Relaxed structures from a DFT study of Bi on Ga's site in free-standing monolayer GaS

They can include metastable forms and reference structures, such as a clean host or a free molecule. Learned potentials proposed many of the starting structures, and made any amorphous part.

A slab (BiGa71S72, charge -2), relaxed in HSE06:
144
Lattice="21.5908 0 0 -10.7954 18.6982 0 0 0 21" pbc="T T F"
S -8.815 17.527 7.679
S 8.915 17.584 7.872
S 7.181 2.075 8.048
S 8.996 5.177 8.035
S -3.582 8.29 8.046
S 3.588 8.307 8.032
S 7.19 8.29 8.02
S 10.8 8.284 8.016
S 14.41 8.28 8.037
S -5.378 11.399 8.006
S -1.789 11.417 8.038
S 1.801 11.426 8.041
S 5.387 11.421 8.007
S 8.991 11.404 7.992
S 12.598 11.4 7.994
S -7.158 14.49 7.984
S -3.577 14.534 8.011
S 0.014 14.547 8.037
S 10.766 14.536 8.05
S 3.609 14.552 8.046
S -5.373 17.658 8.009
S -1.785 17.663 8.036
S -0.014 2.099 8.11
S 10.81 2.072 8.055
S 14.436 2.074 8.089
S 1.782 5.187 8.118
S 5.38 5.175 8.051
S 12.611 5.173 8.051
S 16.22 5.156 8.091
S -0.002 8.294 8.08
S 7.199 14.534 8.083
S 1.826 17.663 8.054
S 3.529 2.089 8.164
S -1.782 5.144 8.218
S 5.453 17.677 8.155
S 18.066 2.058 8.263
Ga 10.921 18.465 8.743
Ga -8.964 15.597 8.996
Ga 5.374 3.102 9.147
Ga 8.988 3.1 9.107
Ga 12.619 3.098 9.129
Ga 3.581 6.229 9.128
Ga 7.181 6.213 9.097
Ga 10.799 6.213 9.096
Ga 14.416 6.206 9.124
Ga -5.381 9.335 9.094
Ga -1.795 9.342 9.124
Ga 1.8 9.346 9.116
Ga 5.389 9.347 9.081
Ga 8.994 9.337 9.072
Ga 12.6 9.333 9.076
Ga 7.196 12.442 9.085
Ga 10.792 12.445 9.067
Ga 14.405 12.436 9.063
Ga -3.595 12.462 9.083
Ga 0.005 12.468 9.101
Ga 3.607 12.47 9.099
Ga -5.389 15.584 9.066
Ga -1.794 15.583 9.093
Ga 1.814 15.584 9.115
Ga -7.275 18.638 9.079
Ga -3.607 18.687 9.105
Ga 0.015 18.687 9.112
Ga 16.225 3.095 9.216
Ga -3.593 6.229 9.169
Ga 0.024 6.23 9.216
Ga 5.409 15.577 9.159
Ga 8.991 15.64 9.167
Ga 3.624 18.694 9.16
Ga 1.732 3.09 9.328
Ga 7.333 18.639 9.271
Ga -1.72 3.062 9.382
Bi 0.241 0.431 11.278
Ga 8.996 9.342 11.533
Ga 12.594 9.344 11.537
Ga 5.398 9.365 11.539
Ga 7.183 12.437 11.536
Ga -3.61 12.482 11.544
Ga 10.782 12.451 11.52
Ga 14.387 12.46 11.519
Ga -5.411 15.603 11.528
Ga 12.58 15.598 11.47
Ga -7.346 18.683 11.533
Ga 5.372 3.109 11.602
Ga 8.986 3.101 11.568
Ga 12.612 3.101 11.591
Ga 7.187 6.22 11.557
Ga 10.796 6.219 11.556
Ga 14.406 6.218 11.585
Ga -3.623 6.299 11.616
Ga 3.6 6.282 11.584
Ga -5.403 9.374 11.554
Ga -1.806 9.375 11.586
Ga 1.805 9.372 11.579
Ga -0.004 12.481 11.561
Ga 3.604 12.475 11.563
Ga -1.811 15.588 11.555
Ga 1.8 15.584 11.578
Ga 5.403 15.576 11.617
Ga -3.631 18.687 11.566
Ga -0.007 18.686 11.572
Ga 3.598 18.687 11.612
Ga 16.234 3.095 11.671
Ga 0.029 6.274 11.681
Ga 8.963 15.696 11.665
Ga 1.681 3.123 11.809
Ga 7.369 18.596 11.768
Ga -1.682 3.163 11.895
S 10.811 14.516 12.543
S 3.606 2.042 12.648
S 7.201 2.068 12.64
S 10.791 2.071 12.633
S 5.405 5.207 12.642
S 8.997 5.189 12.622
S 12.588 5.193 12.638
S 7.2 8.309 12.6
S 10.795 8.302 12.603
S 14.389 8.318 12.614
S 3.626 8.37 12.638
S -5.411 11.447 12.61
S 5.393 11.415 12.622
S 8.997 11.403 12.601
S 12.591 11.416 12.591
S -1.812 11.464 12.626
S 1.797 11.455 12.628
S -7.206 14.527 12.552
S 7.175 14.454 12.615
S -3.612 14.551 12.605
S -0.014 14.552 12.627
S -5.413 17.651 12.602
S -1.812 17.657 12.626
S 14.383 2.071 12.689
S 18.006 2.056 12.741
S 16.185 5.213 12.689
S -1.857 5.369 12.722
S 1.874 5.361 12.74
S -3.628 8.388 12.664
S 0 8.396 12.675
S 3.577 14.53 12.651
S -8.996 17.536 12.68
S 5.351 17.646 12.664
S 1.771 17.652 12.655
S 8.745 17.412 13.085
S 0.014 2.725 13.321

A slab (BiGa71S72, charge +2), relaxed in rev-vdW-DF2:
144
Lattice="21.6599 0 0 -10.83 18.7581 0 0 0 21" pbc="T T F"
S -0.001 2.218 8.117
S -8.909 17.649 8.116
S 8.909 17.648 8.117
S 3.636 2.098 8.175
S 7.233 2.088 8.19
S 10.83 2.085 8.193
S 14.428 2.088 8.192
S 18.023 2.099 8.177
S -1.813 5.218 8.201
S 1.814 5.22 8.201
S 5.425 5.219 8.19
S 9.029 5.212 8.192
S 12.632 5.212 8.192
S 16.236 5.219 8.191
S -3.611 8.34 8.19
S 0 8.336 8.193
S 3.613 8.341 8.191
S 7.221 8.336 8.193
S 10.83 8.332 8.191
S 14.44 8.335 8.191
S -5.412 11.459 8.189
S -1.804 11.463 8.193
S 1.806 11.464 8.195
S 5.413 11.46 8.192
S 9.022 11.45 8.19
S 12.638 11.45 8.189
S -7.217 14.578 8.199
S -3.61 14.59 8.192
S 0.001 14.59 8.194
S 3.611 14.59 8.195
S 7.217 14.578 8.203
S 10.829 14.559 8.176
S -5.404 17.719 8.201
S -1.8 17.715 8.191
S 1.801 17.716 8.192
S 5.404 17.719 8.203
Ga 0 0 8.286
Ga 7.252 0.011 9.289
Ga 10.83 0.005 9.29
Ga 14.408 0.011 9.292
Ga 3.686 0.054 9.29
Ga 17.975 0.054 9.289
Ga 9.039 3.137 9.291
Ga 12.621 3.137 9.291
Ga 1.891 3.165 9.287
Ga 5.464 3.154 9.288
Ga 16.196 3.155 9.29
Ga 19.768 3.166 9.291
Ga 0 6.271 9.29
Ga 3.636 6.275 9.29
Ga 7.236 6.26 9.29
Ga 10.83 6.252 9.29
Ga 14.424 6.259 9.29
Ga 18.025 6.274 9.289
Ga -1.807 9.383 9.288
Ga 1.808 9.383 9.288
Ga 5.42 9.376 9.289
Ga 9.027 9.361 9.29
Ga 12.634 9.361 9.288
Ga 16.241 9.376 9.287
Ga 10.83 12.447 9.288
Ga -3.607 12.501 9.286
Ga 0.001 12.505 9.289
Ga 3.608 12.501 9.29
Ga 7.214 12.472 9.29
Ga 14.447 12.471 9.287
Ga 9.034 15.538 9.291
Ga 12.626 15.537 9.287
Ga -5.399 15.622 9.289
Ga -1.799 15.631 9.289
Ga 1.8 15.631 9.289
Ga 5.399 15.622 9.293
Bi -10.829 18.756 11.525
Ga 0 6.277 11.747
Ga -3.606 12.5 11.748
Ga 14.447 12.469 11.749
Ga -5.393 15.618 11.746
Ga 5.393 15.619 11.75
Ga 3.69 0.024 11.757
Ga 7.255 0.012 11.75
Ga 10.83 0.005 11.753
Ga 14.405 0.013 11.754
Ga 17.972 0.024 11.757
Ga 5.454 3.148 11.753
Ga 9.038 3.137 11.754
Ga 12.622 3.137 11.754
Ga 16.207 3.148 11.755
Ga 1.866 3.182 11.754
Ga 19.794 3.183 11.757
Ga 3.638 6.276 11.751
Ga 7.236 6.258 11.753
Ga 10.83 6.253 11.753
Ga 14.425 6.258 11.754
Ga 18.023 6.276 11.751
Ga -1.807 9.384 11.75
Ga 1.808 9.384 11.75
Ga 5.42 9.376 11.753
Ga 9.028 9.363 11.754
Ga 12.633 9.363 11.751
Ga 16.241 9.376 11.751
Ga 0 12.505 11.75
Ga 3.607 12.5 11.752
Ga 7.214 12.468 11.751
Ga 10.831 12.461 11.752
Ga -1.799 15.631 11.751
Ga 1.799 15.631 11.751
Ga 9.006 15.55 11.758
Ga 12.655 15.551 11.755
S 3.623 2.091 12.847
S 18.038 2.091 12.848
S -1.811 5.228 12.843
S 1.812 5.226 12.841
S 5.423 5.216 12.85
S -3.612 8.342 12.849
S 0.001 8.339 12.847
S 7.221 8.336 12.85
S 14.44 8.337 12.848
S -5.411 11.459 12.848
S -1.805 11.463 12.845
S 1.805 11.463 12.846
S 9.025 11.454 12.85
S 12.637 11.454 12.848
S -7.209 14.574 12.841
S -3.608 14.587 12.846
S 0 14.589 12.846
S 3.607 14.588 12.849
S 7.209 14.574 12.844
S 10.831 14.575 12.846
S -5.396 17.713 12.841
S 5.398 17.714 12.844
S 7.228 2.088 12.85
S 10.83 2.085 12.85
S 14.431 2.089 12.851
S 0.001 2.166 12.881
S 9.028 5.213 12.851
S 12.632 5.213 12.852
S 16.238 5.216 12.85
S 3.612 8.341 12.85
S 10.831 8.333 12.851
S 5.412 11.458 12.851
S -8.952 17.674 12.884
S -1.8 17.715 12.85
S 1.799 17.715 12.851
S 8.954 17.674 12.884

A slab (BiGa71S72, charge +1, net moment 1 μB), relaxed in rev-vdW-DF2:
144
Lattice="21.6599 0 0 -10.83 18.7581 0 0 0 21" pbc="T T F"
S 3.61 2.082 8.138
S 7.22 2.088 8.098
S 10.829 2.086 8.093
S 14.438 2.088 8.096
S 18.05 2.085 8.132
S 0 2.166 8.063
S -1.81 5.216 8.118
S 1.81 5.215 8.12
S 5.419 5.208 8.099
S 9.026 5.211 8.092
S 12.633 5.212 8.09
S 16.241 5.21 8.095
S -3.611 8.34 8.087
S 0.001 8.337 8.097
S 3.611 8.339 8.089
S 7.222 8.335 8.094
S 10.83 8.335 8.091
S 14.438 8.336 8.092
S -5.413 11.462 8.087
S -1.805 11.463 8.093
S 1.806 11.463 8.093
S 5.414 11.461 8.089
S 9.029 11.461 8.098
S 12.632 11.461 8.097
S -7.219 14.584 8.122
S -3.61 14.59 8.097
S 0 14.59 8.093
S 3.611 14.589 8.096
S 7.219 14.582 8.119
S 10.832 14.59 8.137
S -8.959 17.678 8.07
S -5.41 17.718 8.123
S -1.803 17.715 8.088
S 1.802 17.715 8.087
S 5.408 17.717 8.117
S 8.954 17.674 8.061
Ga 21.654 0.002 8.854
Ga 3.639 0.005 9.221
Ga 7.244 0.008 9.192
Ga 10.83 0.002 9.182
Ga 14.416 0.008 9.189
Ga 18.019 0.006 9.212
Ga 1.826 3.149 9.216
Ga 5.438 3.139 9.205
Ga 9.03 3.132 9.188
Ga 12.629 3.133 9.186
Ga 16.221 3.14 9.201
Ga 19.834 3.15 9.213
Ga 0 6.268 9.2
Ga 3.629 6.269 9.192
Ga 7.229 6.254 9.188
Ga 10.83 6.253 9.186
Ga 14.431 6.255 9.186
Ga 18.031 6.27 9.189
Ga -1.808 9.381 9.186
Ga 1.808 9.381 9.187
Ga 5.418 9.377 9.184
Ga 9.028 9.37 9.188
Ga 12.632 9.371 9.187
Ga 16.243 9.378 9.182
Ga -3.609 12.501 9.186
Ga 0 12.505 9.185
Ga 3.61 12.501 9.186
Ga 7.216 12.48 9.191
Ga 10.831 12.479 9.204
Ga 14.445 12.48 9.191
Ga -5.401 15.624 9.203
Ga -1.801 15.633 9.186
Ga 1.802 15.633 9.186
Ga 5.402 15.624 9.2
Ga 9.016 15.601 9.214
Ga 12.645 15.604 9.22
Ga 7.268 0.009 11.649
Ga 10.832 0.003 11.643
Ga 14.395 0.01 11.647
Ga 9.032 3.134 11.649
Ga 12.627 3.134 11.648
Ga 7.231 6.255 11.65
Ga 10.83 6.252 11.647
Ga 14.429 6.255 11.648
Ga 18.019 6.287 11.647
Ga -1.809 9.385 11.647
Ga 1.809 9.386 11.648
Ga 5.418 9.377 11.645
Ga 9.029 9.368 11.65
Ga 12.632 9.368 11.649
Ga 16.243 9.377 11.643
Ga -3.605 12.498 11.647
Ga 0.001 12.505 11.645
Ga 3.607 12.499 11.648
Ga 7.206 12.461 11.65
Ga 14.456 12.459 11.649
Ga -1.796 15.631 11.648
Ga 1.798 15.632 11.647
Ga 17.965 0 11.677
Ga 5.441 3.14 11.666
Ga 16.219 3.142 11.662
Ga -1.847 3.202 11.678
Ga 1.846 3.202 11.681
Ga -0.001 6.284 11.658
Ga 3.641 6.287 11.65
Ga 10.831 12.475 11.665
Ga -8.976 15.559 11.686
Ga -5.386 15.614 11.66
Ga 5.389 15.617 11.657
Ga 8.981 15.557 11.679
Ga -7.133 18.751 11.687
Bi -10.82 18.755 11.822
S 10.83 2.084 12.739
S 14.427 2.087 12.749
S 9.03 5.213 12.745
S 12.631 5.213 12.744
S 16.236 5.22 12.749
S 7.221 8.336 12.741
S 10.831 8.332 12.744
S 14.44 8.336 12.739
S -3.616 8.352 12.747
S 0 8.354 12.747
S 3.617 8.354 12.749
S -5.402 11.447 12.748
S 5.404 11.45 12.748
S -1.802 11.464 12.74
S 1.803 11.465 12.741
S -3.592 14.579 12.749
S 0.001 14.587 12.74
S 3.596 14.581 12.747
S -1.785 17.713 12.748
S 1.789 17.713 12.747
S 3.618 2.088 12.758
S 7.233 2.086 12.752
S 18.04 2.09 12.755
S 5.424 5.22 12.752
S -1.832 5.267 12.751
S 1.83 5.268 12.753
S 9.022 11.45 12.752
S 12.64 11.45 12.752
S -7.18 14.535 12.754
S 7.184 14.54 12.752
S 10.83 14.579 12.757
S -5.347 17.708 12.754
S 5.354 17.711 12.751
S -0.002 2.373 12.925
S -8.766 17.566 12.939
S 8.777 17.574 12.921

A slab (BiGa71S72), relaxed in rev-vdW-DF2:
144
Lattice="21.6599 0 0 -10.83 18.7581 0 0 0 21" pbc="T T F"
S 10.83 2.088 8.038
S 9.025 5.212 8.036
S 12.634 5.211 8.037
S -3.609 8.338 8.03
S 3.608 8.339 8.03
S 7.223 8.336 8.038
S 10.83 8.337 8.037
S 14.436 8.335 8.038
S -5.414 11.465 8.03
S -1.805 11.464 8.04
S 1.805 11.464 8.041
S 5.413 11.465 8.031
S 0 14.591 8.041
S -1.805 17.715 8.029
S 1.805 17.715 8.031
S 3.592 2.075 8.133
S 7.21 2.09 8.055
S 14.45 2.089 8.058
S 18.067 2.074 8.136
S -1.803 5.2 8.093
S 1.802 5.201 8.092
S 5.414 5.2 8.055
S 16.245 5.2 8.057
S 0 8.33 8.056
S 9.034 11.47 8.057
S 12.625 11.47 8.057
S -7.229 14.598 8.092
S -3.617 14.594 8.056
S 3.617 14.595 8.058
S 7.228 14.598 8.095
S 10.829 14.61 8.136
S -5.426 17.72 8.091
S 5.425 17.72 8.095
S -0.001 2.054 8.213
S -9.053 17.732 8.213
S 9.051 17.732 8.215
Ga 7.236 0.005 9.141
Ga 10.83 0.001 9.121
Ga 14.423 0.005 9.144
Ga 9.025 3.131 9.133
Ga 12.634 3.131 9.135
Ga 3.622 6.266 9.141
Ga 7.223 6.252 9.133
Ga 10.83 6.253 9.129
Ga 14.436 6.252 9.134
Ga 18.037 6.266 9.142
Ga -5.415 9.38 9.121
Ga -1.809 9.38 9.133
Ga 1.809 9.38 9.133
Ga 5.415 9.38 9.121
Ga 9.028 9.377 9.134
Ga 12.632 9.377 9.134
Ga -3.612 12.502 9.133
Ga 0 12.506 9.131
Ga 3.612 12.503 9.135
Ga 7.215 12.489 9.144
Ga 14.444 12.49 9.142
Ga -1.803 15.636 9.133
Ga 1.803 15.636 9.135
Ga -1.808 3.143 9.232
Ga 1.807 3.142 9.23
Ga 5.417 3.129 9.174
Ga 16.242 3.129 9.177
Ga 0 6.258 9.174
Ga 10.83 12.502 9.177
Ga -9.014 15.622 9.231
Ga -5.412 15.63 9.173
Ga 5.411 15.63 9.177
Ga 9.013 15.622 9.233
Ga -7.206 18.753 9.229
Ga 7.205 18.753 9.233
Ga -0.001 0.001 9.41
Ga 7.284 0.005 11.595
Ga 10.829 0.002 11.581
Ga 14.375 0.005 11.599
Ga 5.424 3.132 11.634
Ga 9.029 3.134 11.593
Ga 12.63 3.134 11.595
Ga 16.235 3.132 11.638
Ga 0 6.288 11.634
Ga 3.646 6.308 11.595
Ga 7.228 6.253 11.593
Ga 10.829 6.253 11.589
Ga 14.431 6.254 11.594
Ga 18.013 6.308 11.597
Ga -5.417 9.379 11.58
Ga -1.811 9.39 11.594
Ga 1.811 9.39 11.594
Ga 5.416 9.379 11.581
Ga 9.029 9.372 11.594
Ga 12.63 9.372 11.594
Ga 7.191 12.448 11.599
Ga 14.468 12.448 11.597
Ga -3.604 12.496 11.594
Ga 0 12.506 11.59
Ga 3.604 12.496 11.596
Ga 10.83 12.495 11.637
Ga -5.386 15.615 11.633
Ga -1.794 15.632 11.594
Ga 1.793 15.633 11.596
Ga 5.385 15.615 11.637
Ga -1.842 3.236 11.686
Ga 1.842 3.236 11.684
Ga -8.95 15.545 11.685
Ga 8.949 15.545 11.687
Ga -7.108 18.736 11.683
Ga 7.107 18.737 11.687
Bi 0 0.001 12.33
S 7.241 2.087 12.699
S 10.829 2.085 12.679
S 14.417 2.087 12.702
S 5.427 5.229 12.699
S 9.031 5.215 12.687
S 12.628 5.215 12.688
S 16.232 5.23 12.701
S -1.862 5.331 12.727
S 1.862 5.33 12.726
S 7.219 8.337 12.678
S 10.83 8.33 12.688
S 14.44 8.338 12.679
S -3.625 8.372 12.695
S 0 8.375 12.698
S 3.624 8.372 12.695
S -5.393 11.434 12.694
S 5.392 11.433 12.696
S 9.016 11.443 12.702
S 12.644 11.444 12.701
S -1.8 11.467 12.686
S 1.799 11.467 12.687
S -7.146 14.482 12.727
S 7.145 14.481 12.73
S -3.578 14.571 12.697
S -0.001 14.584 12.686
S 3.577 14.571 12.7
S -5.285 17.706 12.726
S -1.769 17.712 12.694
S 1.767 17.712 12.696
S 5.284 17.707 12.73
S 3.622 2.092 12.752
S 18.037 2.092 12.755
S 10.83 14.575 12.755
S 0 2.61 12.97
S -8.572 17.455 12.968
S 8.572 17.455 12.97

A slab (BiGa71S72, charge -1, net moment 1 μB), relaxed in rev-vdW-DF2:
144
Lattice="21.6599 0 0 -10.83 18.7581 0 0 0 21" pbc="T T F"
S -0.009 2.111 8.036
S 7.19 2.084 8.035
S 10.817 2.083 8.001
S 14.442 2.086 7.999
S -1.807 5.21 8.046
S 5.4 5.184 8.035
S 9.011 5.202 8.001
S 12.624 5.205 7.985
S 16.239 5.198 7.989
S -3.608 8.343 7.965
S 0.003 8.332 8.006
S 3.607 8.331 7.998
S 7.213 8.326 8.001
S 10.82 8.33 7.985
S 14.433 8.333 7.977
S -5.408 11.463 7.965
S -1.801 11.466 7.99
S 1.81 11.464 7.997
S 5.415 11.463 7.991
S 9.028 11.465 7.999
S 12.622 11.465 7.989
S -7.223 14.589 8.049
S -3.613 14.595 8.008
S 0.002 14.593 7.997
S 3.618 14.594 8.005
S -9.008 17.696 8.042
S -1.812 17.716 7.999
S 1.804 17.716 7.991
S 8.983 17.692 7.967
S 18.068 2.072 8.09
S 1.8 5.19 8.072
S 7.232 14.594 8.052
S 10.829 14.612 8.093
S -5.436 17.722 8.074
S 5.424 17.724 8.052
S 3.568 2.059 8.158
Ga 14.432 0.005 9.1
Ga 9.009 3.12 9.101
Ga 12.632 3.122 9.084
Ga 16.241 3.124 9.115
Ga 7.207 6.242 9.101
Ga 10.82 6.247 9.08
Ga 14.435 6.246 9.072
Ga 0 6.257 9.132
Ga 3.607 6.255 9.12
Ga 18.032 6.268 9.078
Ga -5.414 9.38 9.056
Ga -1.808 9.377 9.078
Ga 1.807 9.378 9.092
Ga 5.41 9.381 9.085
Ga 9.02 9.379 9.084
Ga 12.627 9.378 9.072
Ga -3.613 12.503 9.079
Ga 0.003 12.507 9.083
Ga 3.616 12.508 9.089
Ga 7.221 12.497 9.1
Ga 10.827 12.503 9.116
Ga 14.444 12.482 9.079
Ga -5.412 15.63 9.134
Ga -1.805 15.634 9.093
Ga 1.81 15.636 9.09
Ga 5.417 15.633 9.125
Ga 10.791 18.739 9.147
Ga -3.61 18.754 9.121
Ga -0.002 18.752 9.086
Ga -1.784 3.128 9.17
Ga 1.748 3.105 9.23
Ga 5.396 3.115 9.173
Ga -9.013 15.65 9.175
Ga 9.017 15.68 9.172
Ga -7.267 18.719 9.234
Ga 7.258 18.728 9.171
Ga 12.633 3.125 11.544
Ga 10.822 6.248 11.539
Ga 14.43 6.249 11.531
Ga 18.004 6.317 11.529
Ga -5.414 9.379 11.515
Ga -1.811 9.388 11.539
Ga 5.415 9.391 11.544
Ga 9.023 9.377 11.543
Ga 12.627 9.372 11.531
Ga 14.474 12.431 11.529
Ga -3.604 12.495 11.54
Ga 0.006 12.509 11.541
Ga 0.01 18.752 11.544
Ga 14.416 0.002 11.554
Ga 5.402 3.119 11.632
Ga 9.018 3.123 11.561
Ga 16.237 3.127 11.571
Ga -1.829 3.226 11.637
Ga 7.214 6.248 11.56
Ga -0.001 6.287 11.591
Ga 3.626 6.297 11.574
Ga 1.81 9.392 11.553
Ga 3.615 12.509 11.55
Ga 7.21 12.484 11.554
Ga 10.827 12.498 11.573
Ga -8.948 15.562 11.642
Ga -5.385 15.613 11.593
Ga -1.791 15.63 11.554
Ga 1.81 15.634 11.551
Ga 5.412 15.63 11.584
Ga 8.995 15.68 11.646
Ga -3.563 18.75 11.574
Ga 7.247 18.709 11.645
Ga 1.755 3.167 11.694
Ga -7.209 18.693 11.699
Bi 0.301 0.169 11.933
S 10.832 2.081 12.635
S 9.027 5.212 12.645
S 12.626 5.213 12.629
S 16.227 5.231 12.636
S 7.219 8.34 12.635
S 10.828 8.328 12.629
S 14.438 8.336 12.61
S -3.631 8.378 12.635
S -5.389 11.423 12.636
S 12.644 11.437 12.637
S -1.797 11.467 12.629
S 1.807 11.475 12.638
S 5.406 11.454 12.648
S 0.011 14.585 12.638
S 1.793 17.713 12.649
S 3.603 2.081 12.731
S 7.241 2.078 12.679
S 14.421 2.09 12.651
S 18.03 2.097 12.669
S 5.42 5.232 12.679
S -1.883 5.347 12.652
S 1.843 5.329 12.693
S -0.004 8.383 12.651
S 3.623 8.379 12.656
S 9.02 11.444 12.651
S -7.139 14.451 12.653
S 7.19 14.53 12.657
S -3.571 14.562 12.653
S 3.596 14.581 12.653
S 10.831 14.566 12.669
S -5.291 17.689 12.695
S -1.761 17.706 12.657
S 5.348 17.72 12.656
S -0.09 2.636 13.027
S -8.584 17.358 13.035
S 8.738 17.551 12.961

A slab (BiGa71S72, charge -2), relaxed in rev-vdW-DF2:
144
Lattice="21.6599 0 0 -10.83 18.7581 0 0 0 21" pbc="T T F"
S -8.838 17.587 7.664
S 8.926 17.638 7.836
S 7.204 2.082 8.033
S 10.843 2.079 8.039
S 5.398 5.192 8.032
S 9.024 5.196 8.018
S 12.649 5.191 8.034
S -3.595 8.319 8.027
S 3.601 8.338 8.012
S 7.212 8.319 8.003
S 10.833 8.313 8
S 14.454 8.309 8.02
S -5.397 11.438 7.991
S 9.02 11.443 7.975
S 12.637 11.44 7.978
S -1.797 11.456 8.021
S 1.805 11.465 8.023
S 5.404 11.459 7.991
S -7.184 14.539 7.974
S -3.59 14.582 7.997
S 0.012 14.595 8.022
S 3.618 14.599 8.029
S 10.801 14.588 8.031
S -5.389 17.714 7.999
S -1.792 17.72 8.022
S 1.83 17.72 8.039
S -0.012 2.11 8.091
S 3.544 2.095 8.14
S 14.48 2.081 8.069
S 1.787 5.218 8.083
S 16.268 5.175 8.071
S -0.005 8.327 8.056
S 7.219 14.579 8.063
S 5.465 17.735 8.133
S 18.121 2.067 8.234
S -1.79 5.163 8.191
Ga 10.944 18.515 8.78
Ga -8.996 15.659 9.006
Ga 9.016 3.112 9.116
Ga 12.658 3.109 9.137
Ga 7.203 6.235 9.105
Ga 10.832 6.235 9.105
Ga 14.46 6.228 9.13
Ga 3.592 6.252 9.13
Ga -5.399 9.367 9.103
Ga -1.803 9.374 9.13
Ga 1.805 9.377 9.121
Ga 5.406 9.38 9.09
Ga 9.022 9.37 9.081
Ga 12.638 9.366 9.086
Ga -3.608 12.503 9.094
Ga 0.003 12.509 9.11
Ga 3.617 12.511 9.107
Ga 7.218 12.483 9.095
Ga 10.825 12.491 9.074
Ga 14.449 12.478 9.075
Ga -5.408 15.633 9.078
Ga -1.802 15.634 9.104
Ga 1.819 15.635 9.124
Ga -7.299 18.7 9.087
Ga -3.619 18.748 9.118
Ga 0.014 18.748 9.123
Ga 5.389 3.112 9.154
Ga 16.276 3.105 9.217
Ga -3.606 6.251 9.171
Ga 0.021 6.254 9.211
Ga 5.424 15.627 9.163
Ga 9.017 15.698 9.162
Ga 3.633 18.755 9.168
Ga 1.742 3.118 9.316
Ga 7.356 18.7 9.267
Ga -1.725 3.071 9.375
Bi 0.217 0.442 11.344
Ga 5.412 9.395 11.547
Ga 9.022 9.375 11.54
Ga 12.633 9.376 11.545
Ga 7.206 12.482 11.544
Ga 10.815 12.493 11.526
Ga 14.432 12.502 11.529
Ga -5.429 15.653 11.538
Ga 12.618 15.654 11.481
Ga -7.38 18.747 11.546
Ga 5.39 3.12 11.609
Ga 9.015 3.113 11.576
Ga 12.652 3.112 11.597
Ga 7.208 6.242 11.563
Ga 10.829 6.241 11.563
Ga 14.451 6.24 11.59
Ga -3.635 6.318 11.617
Ga 3.607 6.296 11.585
Ga -5.42 9.404 11.561
Ga -1.812 9.402 11.59
Ga 1.809 9.399 11.583
Ga -3.623 12.522 11.553
Ga -0.005 12.52 11.568
Ga 3.614 12.515 11.569
Ga -1.818 15.639 11.565
Ga 1.806 15.635 11.586
Ga 5.42 15.626 11.62
Ga -3.645 18.748 11.576
Ga -0.007 18.747 11.581
Ga 3.611 18.747 11.619
Ga 16.282 3.106 11.671
Ga 0.029 6.289 11.674
Ga 8.998 15.749 11.659
Ga 1.693 3.105 11.797
Ga 7.386 18.66 11.763
Ga -1.703 3.17 11.886
S 7.221 8.338 12.633
S 10.828 8.331 12.636
S 14.434 8.346 12.647
S 9.024 11.443 12.635
S -5.43 11.484 12.645
S 12.629 11.455 12.625
S 7.205 14.511 12.644
S -7.232 14.575 12.587
S -3.625 14.598 12.641
S 10.843 14.566 12.577
S -5.435 17.71 12.634
S 3.622 2.052 12.691
S 7.225 2.077 12.675
S 10.826 2.079 12.667
S 14.43 2.078 12.721
S 5.419 5.226 12.673
S 9.024 5.208 12.654
S 12.627 5.21 12.67
S 16.237 5.23 12.718
S -1.861 5.379 12.746
S -3.64 8.411 12.693
S -0.001 8.414 12.702
S 3.634 8.391 12.667
S -1.818 11.497 12.658
S 1.802 11.489 12.659
S 5.409 11.454 12.654
S -0.014 14.598 12.66
S 3.591 14.578 12.683
S -9.016 17.583 12.746
S -1.819 17.715 12.661
S 1.779 17.709 12.688
S 5.374 17.703 12.696
S 18.059 2.062 12.772
S 1.873 5.357 12.756
S 8.793 17.483 13.097
S 0.002 2.711 13.336
